Relaxed structures from a DFT study of these cases:
- a Si dangling bond (backed by three O) with added H near the interface of SiO2 on Si(001) (model 3)
- a Si dangling bond (backed by three O) near the interface of SiO2 on Si(001) (model 3)

They can include metastable forms and reference structures, such as a clean host or a free molecule. Learned potentials proposed many of the starting structures, and made any amorphous part.

A periodic cell (H7O69Si133, charge -1), relaxed in r2SCAN:
209
Lattice="10.8886 0 0 0 10.8886 0 0.5359 0.1607 30.0152" pbc="T T T"
O 2.818 8.208 0.165
O 8.355 2.696 0.268
Si 4.43 4.147 0.586
Si 1.66 7.11 0.592
Si 3.945 9.321 0.629
Si 1.289 1.254 0.704
Si 7.261 1.574 0.76
Si 9.462 3.786 0.813
Si 7.455 7.352 0.756
Si 9.143 9.066 0.754
Si 2.842 5.427 1.828
Si 5.592 8.206 1.936
Si 2.843 0.035 1.976
Si 5.68 2.789 2.031
Si 8.334 5.511 1.965
Si 0.1 8.2 1.981
Si 8.307 10.841 2.078
Si 0.067 2.621 2.16
Si 4.244 1.398 3.318
Si 1.512 4.091 3.303
Si 4.228 6.771 3.258
Si 6.988 4.165 3.391
Si 9.722 6.783 3.38
Si 1.464 9.57 3.35
Si 6.854 9.566 3.401
Si 9.643 1.268 3.499
Si 2.862 8.159 4.637
Si 2.87 2.746 4.686
Si 8.304 2.739 4.747
Si 0.18 5.429 4.73
Si 5.567 5.475 4.717
Si 8.29 8.169 4.688
Si 5.545 0.047 4.755
Si 0.15 10.854 4.812
Si 1.512 1.384 6.085
Si 6.926 1.398 6.104
Si 4.219 4.103 6.074
Si 9.691 4.077 6.092
Si 1.528 6.818 6.064
Si 6.936 6.829 6.08
Si 4.184 9.528 6.059
Si 9.638 9.501 6.109
Si 8.307 5.448 7.423
Si 2.87 5.464 7.448
Si 0.138 8.15 7.435
Si 5.566 8.194 7.435
Si 2.846 10.893 7.438
Si 0.147 2.722 7.464
Si 5.572 2.755 7.452
Si 8.293 10.905 7.451
Si 4.205 1.383 8.783
Si 9.658 1.368 8.831
Si 1.51 4.09 8.808
Si 6.95 4.104 8.81
Si 4.225 6.83 8.823
Si 9.671 6.792 8.793
Si 1.478 9.533 8.799
Si 6.915 9.558 8.809
Si 8.29 8.161 10.12
Si 2.876 2.736 10.17
Si 8.294 2.742 10.192
Si 11.028 5.433 10.159
Si 5.6 5.466 10.175
Si 2.843 8.194 10.177
Si 5.549 10.941 10.157
Si 11.021 10.884 10.18
Si 1.518 1.366 11.521
Si 6.878 1.41 11.547
Si 4.246 4.101 11.54
Si 1.499 6.782 11.521
Si 6.964 6.826 11.537
Si 9.625 9.503 11.495
Si 4.191 9.599 11.526
Si 9.678 4.098 11.551
Si 10.957 8.095 12.838
Si 5.58 8.235 12.82
Si 8.217 10.857 12.81
Si 11.06 2.72 12.869
Si 2.904 5.46 12.897
Si 8.323 5.465 12.927
Si 5.565 2.789 12.99
Si 2.85 10.937 12.954
Si 9.599 1.325 14.078
Si 1.425 9.448 14.133
Si 1.559 4.067 14.243
Si 4.275 6.904 14.207
Si 9.661 6.801 14.346
Si 6.89 9.542 14.257
Si 4.201 1.429 14.385
Si 6.97 4.173 14.354
Si 10.88 10.761 15.399
Si 8.384 2.69 15.544
Si 2.809 8.188 15.524
Si 11.098 5.397 15.615
Si 5.757 5.775 15.655
Si 8.259 8.212 15.651
Si 5.585 10.924 15.674
Si 3.039 2.982 15.775
O 1.061 0.889 16.117
Si 10.116 3.644 16.814
Si 7.265 1.17 16.936
Si 4.21 4.645 16.874
Si 1.784 6.583 16.909
Si 3.995 9.661 16.876
Si 9.401 9.771 16.923
Si 0.824 1.996 17.279
O 2.337 2.605 17.269
Si 6.894 7.16 17.252
O 3.007 5.625 17.436
O 8.345 10.925 17.447
H 3.083 10.598 17.59
O 5.009 4.023 18.146
O 6.751 2.021 18.229
H 9.707 4.028 18.176
O 1.071 7.236 18.218
O 9.992 9.018 18.254
Si 5.358 8.572 18.375
O 11.209 1.183 18.586
Si 6.315 3.437 18.886
O 7.556 4.49 18.875
O 9.55 6.456 18.929
Si 10.61 7.693 18.975
Si 7.969 6.057 19.118
O 5.983 9.844 19.227
O 4.71 7.559 19.497
Si 10.937 1.199 20.185
O 5.871 3.176 20.395
O 9.346 1.159 20.547
O 11.017 8.109 20.479
O 4.697 0.839 20.738
O 0.717 2.561 20.7
O 7.683 6.377 20.688
Si 5.646 10.426 20.715
O 0.701 10.729 20.802
O 3.294 2.984 21.052
Si 4.506 7.705 21.109
Si 4.763 2.376 21.256
O 1.59 4.946 21.417
O 7.039 10.872 21.369
O 2.993 7.265 21.46
O 4.852 9.245 21.5
Si 10.915 9.399 21.459
Si 1.808 3.333 21.605
Si 8.59 0.239 21.671
O 9.337 9.693 21.683
O 5.481 6.738 21.934
Si 6.988 6.213 22.161
Si 2.336 6.062 22.328
O 6.956 4.666 22.645
O 5.305 2.529 22.77
O 0.734 9.106 22.867
O 8.719 0.95 23.1
O 1.554 2.802 23.1
O 3.502 5.252 23.101
O 7.687 7.136 23.278
O 1.374 6.662 23.458
Si 6.237 3.571 23.612
H 1.917 3.264 23.866
Si 0.636 7.976 24.032
O 10.02 7.559 24.315
O 7.325 2.718 24.431
Si 8.075 1.29 24.543
O 5.299 4.329 24.681
Si 3.898 5.115 24.661
Si 8.479 7.324 24.701
O 6.994 0.135 24.948
O 2.686 4.234 25.296
O 4.068 6.571 25.321
O 1.337 8.528 25.362
O 8.045 8.702 25.457
O 9.303 1.409 25.576
O 8.214 6.076 25.649
H 10.135 4.902 25.706
O 5.475 8.822 25.698
H 2.809 10.523 25.848
Si 6.848 9.688 25.872
O 0.72 2.673 26.218
Si 4.619 7.632 26.422
Si 2.173 9.357 26.472
Si 1.973 3.603 26.618
Si 10.118 2.209 26.737
Si 9.098 5.13 26.789
O 3.32 8.361 27.076
O 3.096 2.672 27.324
O 9.268 3.461 27.254
O 5.304 4.158 27.407
O 6.902 10.224 27.41
O 5.507 6.81 27.499
O 1.603 4.831 27.585
O 1.177 9.873 27.641
O 5.324 1.458 27.759
O 7.712 5.231 27.838
O 10.114 6.081 27.78
O 10.39 1.08 27.891
Si 4.547 2.858 27.998
Si 6.16 5.408 28.05
Si 6.133 0.259 28.487
Si 0.532 5.576 28.545
Si 11.056 10.687 28.603
O 9.937 9.662 29.194
O 1.374 6.761 29.289
H 7.723 7.268 29.338
O 5.104 10.201 29.316
O 7.203 0.944 29.481
O 4.383 3.147 29.594
H 2.343 2.306 29.68
O 10.983 4.48 29.663
O 5.815 5.357 29.672
O 0.94 0.267 29.953

A periodic cell (H7O69Si133, charge -1), relaxed in r2SCAN:
209
Lattice="10.8886 0 0 0 10.8886 0 0.5359 0.1607 30.0152" pbc="T T T"
O 2.791 8.169 0.145
O 8.324 2.682 0.259
Si 1.623 7.061 0.54
Si 4.384 4.108 0.634
Si 3.911 9.287 0.616
Si 1.276 1.237 0.709
Si 7.253 1.548 0.786
Si 9.439 3.759 0.83
Si 7.434 7.354 0.788
Si 9.123 9.06 0.782
Si 2.79 5.398 1.835
Si 5.559 8.191 1.946
Si 8.31 5.491 1.971
Si 0.088 8.165 1.963
Si 2.826 10.897 1.974
Si 5.665 2.76 2.053
Si 8.295 10.827 2.114
Si 10.925 2.584 2.174
Si 4.224 1.368 3.327
Si 1.477 4.064 3.314
Si 4.198 6.743 3.256
Si 1.446 9.538 3.342
Si 6.972 4.146 3.403
Si 9.705 6.763 3.377
Si 6.825 9.55 3.413
Si 9.63 1.245 3.53
Si 2.846 8.137 4.638
Si 2.851 2.725 4.688
Si 0.157 5.412 4.737
Si 5.546 5.457 4.719
Si 8.273 8.151 4.687
Si 5.526 0.03 4.771
Si 8.289 2.724 4.761
Si 0.144 10.822 4.82
Si 1.499 1.362 6.089
Si 6.911 1.383 6.114
Si 4.202 4.083 6.076
Si 9.675 4.064 6.103
Si 1.512 6.8 6.066
Si 6.921 6.811 6.08
Si 4.167 9.507 6.065
Si 9.622 9.479 6.112
Si 2.858 5.449 7.448
Si 8.293 5.435 7.429
Si 11.014 8.134 7.438
Si 5.556 8.179 7.437
Si 2.836 10.878 7.443
Si 0.137 2.706 7.465
Si 5.559 2.743 7.456
Si 8.283 10.89 7.453
Si 4.196 1.369 8.786
Si 9.649 1.355 8.831
Si 1.502 4.075 8.808
Si 6.94 4.091 8.813
Si 4.216 6.815 8.822
Si 9.662 6.778 8.796
Si 1.467 9.519 8.8
Si 6.907 9.545 8.81
Si 8.287 8.152 10.121
Si 2.87 2.727 10.171
Si 8.287 2.731 10.192
Si 11.024 5.422 10.159
Si 5.595 5.456 10.176
Si 2.839 8.184 10.174
Si 5.544 10.931 10.157
Si 11.015 10.875 10.179
Si 1.515 1.355 11.519
Si 6.874 1.401 11.548
Si 4.244 4.091 11.538
Si 9.674 4.089 11.548
Si 1.499 6.775 11.518
Si 6.961 6.818 11.535
Si 9.621 9.498 11.494
Si 4.188 9.589 11.524
Si 10.963 8.097 12.831
Si 5.582 8.23 12.818
Si 8.212 10.848 12.811
Si 11.06 2.713 12.862
Si 2.912 5.459 12.892
Si 8.323 5.46 12.922
Si 5.563 2.781 12.99
Si 2.852 10.931 12.951
Si 9.596 1.32 14.067
Si 1.435 9.442 14.134
Si 1.567 4.064 14.226
Si 4.286 6.901 14.208
Si 6.968 4.172 14.348
Si 9.663 6.807 14.328
Si 6.887 9.535 14.263
Si 4.203 1.418 14.387
Si 10.888 10.765 15.385
Si 8.381 2.69 15.53
Si 2.829 8.19 15.528
Si 11.11 5.412 15.578
Si 8.267 8.208 15.648
Si 5.775 5.78 15.661
Si 5.585 10.917 15.687
Si 3.05 2.987 15.762
O 1.067 0.909 16.086
Si 10.112 3.678 16.769
Si 7.275 1.17 16.932
Si 4.229 4.642 16.868
Si 1.801 6.574 16.885
Si 4.013 9.644 16.91
Si 9.412 9.775 16.908
Si 0.813 2.036 17.225
O 2.334 2.623 17.251
Si 6.924 7.154 17.272
O 3.02 5.618 17.426
O 8.353 10.922 17.437
H 3.092 10.58 17.614
O 5.033 4.021 18.138
H 9.717 4.057 18.137
O 6.774 2.021 18.231
O 1.077 7.22 18.188
O 10.004 9.014 18.233
Si 5.402 8.568 18.412
O 11.137 1.254 18.52
Si 6.334 3.435 18.888
O 7.578 4.485 18.895
O 9.572 6.469 18.977
Si 10.637 7.702 18.961
Si 7.995 6.05 19.158
O 6.027 9.851 19.249
O 4.809 7.546 19.559
Si 10.919 1.29 20.123
O 5.872 3.168 20.392
O 11.11 8.165 20.431
O 9.348 1.229 20.55
O 0.686 2.667 20.615
O 4.711 0.833 20.733
O 7.713 6.335 20.738
Si 5.694 10.442 20.734
O 0.741 10.831 20.688
O 3.266 2.997 20.937
Si 4.724 2.384 21.213
Si 4.591 7.709 21.17
O 1.613 5.012 21.381
Si 11.011 9.489 21.364
O 7.083 10.909 21.392
Si 1.805 3.392 21.526
O 3.064 7.302 21.494
O 4.938 9.253 21.544
O 9.425 9.733 21.606
Si 8.645 0.261 21.667
O 5.548 6.747 22.029
Si 7.04 6.152 22.222
Si 2.332 6.118 22.325
O 6.965 4.59 22.66
O 0.935 9.255 22.728
O 5.164 2.572 22.75
O 1.553 2.835 23.014
O 8.822 0.901 23.125
O 3.461 5.284 23.126
O 1.311 6.755 23.394
O 7.786 6.996 23.371
Si 6.187 3.512 23.602
H 1.954 3.245 23.79
Si 0.708 8.168 23.911
O 10.025 8.031 24.117
O 7.187 2.515 24.352
Si 8.105 1.209 24.543
O 5.303 4.33 24.679
Si 3.898 5.112 24.668
Si 8.703 7.313 24.695
O 7.166 10.828 24.957
O 1.429 8.662 25.25
O 2.705 4.206 25.296
O 4.053 6.559 25.349
O 9.072 6.01 25.508
O 9.283 1.495 25.602
O 7.993 8.419 25.658
O 5.457 8.808 25.73
Si 6.893 9.557 25.935
H 2.829 10.63 25.977
O 0.835 2.54 26.142
H 7.863 4.193 26.064
Si 4.566 7.641 26.443
Si 2.17 9.417 26.472
Si 2.032 3.521 26.608
Si 10.224 2.19 26.725
Si 8.836 5.011 26.859
O 3.272 8.38 27.074
O 3.185 2.622 27.301
O 9.655 3.561 27.297
O 6.925 10.158 27.449
O 5.359 4.159 27.462
O 1.598 4.702 27.6
O 5.391 6.832 27.575
O 1.107 9.819 27.623
O 10.095 5.94 27.718
O 5.411 1.449 27.768
O 10.406 1.059 27.885
Si 4.61 2.833 28.015
O 7.656 5.504 27.96
Si 6.079 5.467 28.142
Si 6.152 0.211 28.508
Si 11.384 5.479 28.513
Si 11.039 10.659 28.611
O 1.358 6.693 29.234
O 9.903 9.67 29.222
O 5.074 10.18 29.307
H 7.701 7.31 29.366
O 7.213 0.869 29.53
O 4.402 3.104 29.608
H 2.327 2.309 29.699
O 10.997 4.457 29.722
O 5.742 5.37 29.749
O 0.961 0.237 29.937

A periodic cell (H7O69Si133, charge +1), relaxed in r2SCAN:
209
Lattice="10.8886 0 0 0 10.8886 0 0.5359 0.1607 30.0152" pbc="T T T"
O 2.808 8.205 0.129
O 8.331 2.703 0.231
Si 4.439 4.119 0.635
Si 1.661 7.117 0.619
Si 3.929 9.326 0.616
Si 1.3 1.362 0.706
Si 7.264 1.571 0.801
Si 9.43 3.786 0.829
Si 7.464 7.404 0.769
Si 9.165 9.115 0.765
Si 2.829 5.413 1.834
Si 2.816 0.049 1.947
Si 5.579 8.229 1.937
Si 8.329 5.537 1.962
Si 0.108 8.221 1.992
Si 5.694 2.788 2.074
Si 8.317 10.857 2.115
Si 0.038 2.641 2.185
Si 4.222 1.398 3.318
Si 1.495 4.104 3.322
Si 4.228 6.773 3.254
Si 7 4.183 3.411
Si 9.717 6.801 3.384
Si 1.467 9.589 3.356
Si 6.843 9.577 3.412
Si 9.639 1.284 3.534
Si 2.861 8.164 4.635
Si 2.858 2.75 4.692
Si 0.168 5.446 4.741
Si 5.562 5.484 4.723
Si 8.279 8.178 4.695
Si 5.529 0.055 4.761
Si 8.299 2.753 4.772
Si 0.153 10.863 4.827
Si 1.51 1.391 6.099
Si 6.912 1.405 6.112
Si 4.212 4.107 6.075
Si 9.688 4.088 6.108
Si 1.524 6.83 6.067
Si 6.931 6.835 6.088
Si 4.179 9.528 6.065
Si 9.632 9.507 6.112
Si 2.863 5.468 7.447
Si 8.298 5.452 7.433
Si 5.56 8.196 7.441
Si 11.019 8.155 7.439
Si 2.841 10.893 7.444
Si 0.142 2.726 7.473
Si 5.559 2.76 7.458
Si 8.283 10.908 7.452
Si 4.198 1.383 8.789
Si 9.65 1.368 8.831
Si 1.507 4.092 8.811
Si 6.941 4.104 8.814
Si 4.218 6.829 8.824
Si 9.666 6.794 8.798
Si 1.47 9.534 8.802
Si 6.909 9.559 8.812
Si 8.283 8.16 10.122
Si 2.865 2.734 10.174
Si 8.284 2.738 10.192
Si 11.021 5.43 10.159
Si 5.59 5.463 10.177
Si 2.836 8.192 10.174
Si 5.542 10.939 10.158
Si 11.01 10.882 10.181
Si 1.507 1.36 11.522
Si 6.874 1.402 11.548
Si 4.24 4.093 11.54
Si 9.67 4.092 11.547
Si 1.494 6.78 11.516
Si 6.956 6.821 11.536
Si 9.616 9.501 11.497
Si 4.183 9.595 11.523
Si 10.951 8.09 12.83
Si 5.573 8.231 12.816
Si 8.206 10.847 12.817
Si 11.041 2.707 12.868
Si 2.897 5.456 12.889
Si 8.314 5.456 12.922
Si 5.558 2.775 12.986
Si 2.84 10.929 12.95
Si 9.582 1.313 14.088
Si 1.416 9.441 14.129
Si 1.548 4.058 14.222
Si 4.269 6.899 14.197
Si 6.963 4.157 14.345
Si 9.655 6.793 14.332
Si 6.877 9.531 14.265
Si 4.198 1.411 14.381
Si 10.872 10.749 15.401
Si 2.8 8.178 15.514
Si 8.357 2.674 15.556
Si 11.088 5.386 15.593
Si 5.755 5.76 15.635
Si 8.258 8.197 15.646
Si 3.04 2.981 15.739
Si 5.571 10.908 15.692
O 1.062 0.878 16.108
Si 10.098 3.643 16.796
Si 4.203 4.638 16.843
Si 1.78 6.561 16.879
Si 3.987 9.626 16.891
Si 9.39 9.756 16.927
Si 7.248 1.151 16.961
Si 0.829 2.016 17.234
O 2.341 2.617 17.241
Si 6.906 7.115 17.241
O 3.005 5.614 17.422
O 8.336 10.908 17.468
H 3.088 10.543 17.647
O 4.992 3.999 18.119
H 9.698 4.01 18.169
O 1.06 7.205 18.194
O 6.726 1.976 18.282
O 9.967 8.988 18.27
Si 5.363 8.504 18.362
O 0.361 1.226 18.573
Si 6.255 3.395 18.903
O 9.542 6.405 18.933
Si 10.597 7.646 18.942
O 7.506 4.437 18.972
Si 7.96 6.007 19.119
O 5.974 9.774 19.249
O 4.755 7.471 19.506
Si 10.896 1.159 20.129
O 9.287 1.049 20.415
O 5.704 3.139 20.395
O 11.026 8.044 20.458
O 7.719 6.349 20.715
Si 5.616 10.331 20.725
O 0.676 10.698 20.744
O 4.663 0.741 20.791
O 0.565 2.499 20.82
Si 4.532 7.602 21.104
Si 4.683 2.28 21.289
O 3.165 2.798 21.25
O 3.012 7.164 21.445
Si 10.932 9.353 21.39
O 7.007 10.782 21.414
O 1.547 4.863 21.471
O 4.861 9.139 21.532
Si 8.573 0.143 21.55
Si 1.68 3.25 21.696
O 9.35 9.626 21.675
O 5.494 6.63 21.965
Si 7.006 6.106 22.147
Si 2.331 5.994 22.321
O 7.017 4.537 22.61
O 5.294 2.446 22.794
O 0.799 9.107 22.793
O 8.763 0.944 22.967
O 3.493 5.178 23.107
O 1.321 2.825 23.236
O 7.678 6.956 23.362
O 1.387 6.635 23.46
Si 6.24 3.498 23.579
H 1.855 3.236 23.927
Si 0.682 7.995 23.957
O 10.032 7.657 24.218
Si 8.097 1.209 24.383
O 7.287 2.58 24.449
H 10.31 1.71 24.47
Si 3.974 5.129 24.637
O 5.381 4.34 24.656
Si 8.585 7.177 24.678
O 7.379 10.831 25.036
O 9.644 1.607 25.184
O 4.14 6.604 25.26
O 1.334 8.559 25.306
O 2.801 4.26 25.361
O 8.695 5.767 25.491
O 8.022 8.344 25.67
O 5.512 8.865 25.725
H 2.817 10.555 25.78
Si 6.972 9.532 25.981
O 0.847 2.752 26.259
Si 4.608 7.671 26.391
Si 2.162 9.402 26.409
Si 10.256 2.299 26.681
Si 2.163 3.619 26.692
O 9.303 3.557 26.927
Si 8.985 5.179 26.97
O 3.296 8.39 27.013
O 3.225 2.606 27.338
O 5.383 4.144 27.406
O 5.462 6.829 27.49
O 1.129 9.956 27.531
O 7.01 10.142 27.476
O 10.271 5.958 27.587
O 10.238 1.066 27.69
O 5.479 1.426 27.701
O 1.762 4.799 27.694
O 7.666 5.374 27.862
Si 4.685 2.8 28.012
Si 6.071 5.453 28.105
Si 6.196 0.207 28.516
Si 11.035 10.759 28.531
Si 0.611 5.528 28.574
O 9.969 9.747 29.195
O 1.327 6.762 29.316
H 7.728 7.343 29.343
O 5.095 10.187 29.275
O 7.235 0.903 29.521
O 4.534 3.082 29.592
O 10.878 4.429 29.567
O 0.958 0.543 29.73
O 5.778 5.379 29.697
H 2.432 2.524 29.83

A periodic cell (H7O69Si133, charge +1), relaxed in r2SCAN:
209
Lattice="10.8886 0 0 0 10.8886 0 0.5359 0.1607 30.0152" pbc="T T T"
O 2.805 8.197 0.131
O 8.31 2.705 0.232
Si 4.404 4.106 0.643
Si 1.651 7.112 0.611
Si 3.928 9.317 0.615
Si 1.293 1.307 0.712
Si 7.248 1.564 0.786
Si 9.421 3.779 0.824
Si 7.453 7.389 0.77
Si 9.143 9.105 0.752
Si 2.816 5.415 1.841
Si 5.573 8.218 1.938
Si 2.831 0.041 1.959
Si 8.323 5.526 1.964
Si 0.093 8.216 1.977
Si 5.675 2.771 2.065
Si 8.303 10.849 2.103
Si 0.041 2.63 2.166
Si 4.223 1.387 3.331
Si 1.486 4.094 3.32
Si 4.22 6.769 3.258
Si 1.459 9.579 3.346
Si 6.985 4.171 3.4
Si 9.713 6.795 3.379
Si 6.838 9.571 3.41
Si 9.633 1.277 3.518
Si 2.852 8.159 4.634
Si 2.853 2.744 4.692
Si 0.162 5.439 4.738
Si 5.556 5.476 4.72
Si 8.276 8.172 4.691
Si 5.53 0.045 4.768
Si 8.292 2.745 4.76
Si 0.146 10.857 4.816
Si 1.502 1.382 6.094
Si 6.913 1.399 6.111
Si 4.207 4.101 6.074
Si 9.68 4.081 6.101
Si 1.519 6.822 6.066
Si 6.927 6.828 6.082
Si 4.173 9.521 6.064
Si 9.629 9.502 6.108
Si 8.295 5.447 7.429
Si 2.86 5.463 7.447
Si 5.556 8.189 7.437
Si 11.016 8.151 7.436
Si 2.836 10.889 7.441
Si 0.137 2.721 7.467
Si 5.559 2.754 7.456
Si 8.284 10.903 7.451
Si 4.196 1.377 8.785
Si 9.649 1.364 8.83
Si 1.503 4.086 8.806
Si 6.94 4.1 8.813
Si 4.217 6.824 8.823
Si 9.664 6.789 8.794
Si 1.468 9.53 8.802
Si 6.907 9.553 8.807
Si 8.281 8.156 10.118
Si 2.866 2.73 10.17
Si 8.286 2.736 10.191
Si 11.021 5.427 10.155
Si 5.59 5.459 10.177
Si 2.836 8.189 10.174
Si 5.541 10.933 10.154
Si 11.011 10.881 10.181
Si 1.509 1.36 11.522
Si 6.872 1.4 11.541
Si 4.239 4.09 11.538
Si 9.672 4.091 11.548
Si 1.495 6.774 11.513
Si 6.957 6.818 11.535
Si 9.615 9.496 11.492
Si 4.184 9.591 11.524
Si 10.951 8.085 12.825
Si 5.572 8.225 12.817
Si 8.207 10.846 12.807
Si 11.051 2.714 12.87
Si 2.898 5.452 12.891
Si 8.317 5.456 12.923
Si 2.843 10.928 12.95
Si 5.559 2.773 12.982
Si 9.588 1.314 14.073
Si 1.417 9.434 14.12
Si 1.555 4.064 14.239
Si 4.269 6.892 14.203
Si 6.964 4.154 14.341
Si 9.661 6.792 14.335
Si 6.88 9.531 14.255
Si 4.198 1.415 14.381
Si 10.878 10.752 15.384
Si 8.369 2.675 15.541
Si 2.795 8.172 15.515
Si 11.094 5.395 15.613
Si 5.755 5.749 15.642
Si 8.266 8.206 15.636
Si 5.574 10.907 15.68
Si 3.048 2.981 15.759
O 1.073 0.884 16.081
Si 10.106 3.637 16.795
Si 7.256 1.153 16.935
Si 4.207 4.638 16.875
Si 1.782 6.573 16.911
Si 3.986 9.627 16.875
Si 9.399 9.769 16.914
Si 0.831 2.001 17.226
Si 6.912 7.122 17.225
O 2.343 2.603 17.255
O 3.009 5.62 17.446
O 8.342 10.916 17.457
H 3.094 10.543 17.641
O 6.734 1.99 18.248
O 4.995 4.015 18.166
H 9.711 3.994 18.172
O 1.082 7.233 18.235
Si 5.363 8.503 18.337
O 9.98 9.009 18.257
O 0.342 1.183 18.542
Si 6.296 3.408 18.887
O 7.542 4.454 18.929
O 9.561 6.43 18.927
Si 10.605 7.683 18.957
Si 7.983 6.024 19.093
O 5.983 9.779 19.203
O 4.76 7.485 19.499
Si 10.956 1.19 20.119
O 5.832 3.127 20.408
O 9.358 1.147 20.477
O 10.97 8.106 20.484
O 0.713 2.541 20.698
O 7.737 6.341 20.699
Si 5.663 10.344 20.681
O 4.694 0.748 20.759
O 0.719 10.729 20.752
Si 4.557 7.632 21.098
O 3.29 2.89 21.2
Si 4.762 2.279 21.251
O 7.061 10.816 21.318
O 1.616 4.912 21.409
Si 10.948 9.414 21.431
O 3.036 7.228 21.47
O 4.931 9.158 21.519
Si 8.594 0.255 21.589
Si 1.779 3.297 21.627
O 9.398 9.762 21.798
O 5.511 6.639 21.95
Si 7.028 6.141 22.132
Si 2.347 6.035 22.309
O 7.029 4.569 22.641
O 5.386 2.401 22.783
O 0.836 9.117 22.81
O 8.597 1.113 22.982
O 1.428 2.836 23.136
O 3.506 5.221 23.11
O 7.706 6.984 23.337
O 1.377 6.639 23.446
Si 6.177 3.56 23.542
H 1.875 3.258 23.876
Si 0.694 8.005 23.969
O 10.042 7.675 24.245
Si 8.159 1.121 24.498
O 7.257 2.644 24.597
O 5.332 4.33 24.66
Si 3.908 5.128 24.658
Si 8.584 7.206 24.677
O 7.195 10.8 24.919
O 2.74 4.228 25.328
O 4.077 6.574 25.325
O 1.355 8.545 25.322
H 7.48 3.132 25.413
O 9.383 1.415 25.474
O 8.656 5.789 25.49
O 7.987 8.376 25.641
O 5.455 8.821 25.736
H 2.821 10.551 25.818
Si 6.898 9.533 25.942
O 0.755 2.745 26.216
Si 4.555 7.653 26.442
Si 2.142 9.409 26.44
Si 10.169 2.231 26.652
Si 2.073 3.58 26.654
O 9.233 3.562 26.863
Si 8.973 5.186 26.967
O 3.259 8.388 27.07
O 3.175 2.603 27.302
O 5.371 4.127 27.405
O 6.968 10.182 27.42
O 5.423 6.816 27.53
O 1.093 9.971 27.538
O 10.253 5.965 27.583
O 5.427 1.437 27.709
O 1.724 4.781 27.659
O 7.642 5.376 27.849
O 10.323 1.175 27.859
Si 4.616 2.805 28.01
Si 6.051 5.438 28.121
Si 6.169 0.215 28.501
Si 0.6 5.52 28.56
Si 11.023 10.762 28.578
O 9.921 9.739 29.18
O 1.335 6.744 29.3
H 7.706 7.324 29.346
O 5.095 10.174 29.27
O 7.219 0.912 29.493
O 4.443 3.105 29.584
O 10.856 4.434 29.559
H 2.357 2.412 29.736
O 5.776 5.346 29.711
O 0.964 0.369 29.859
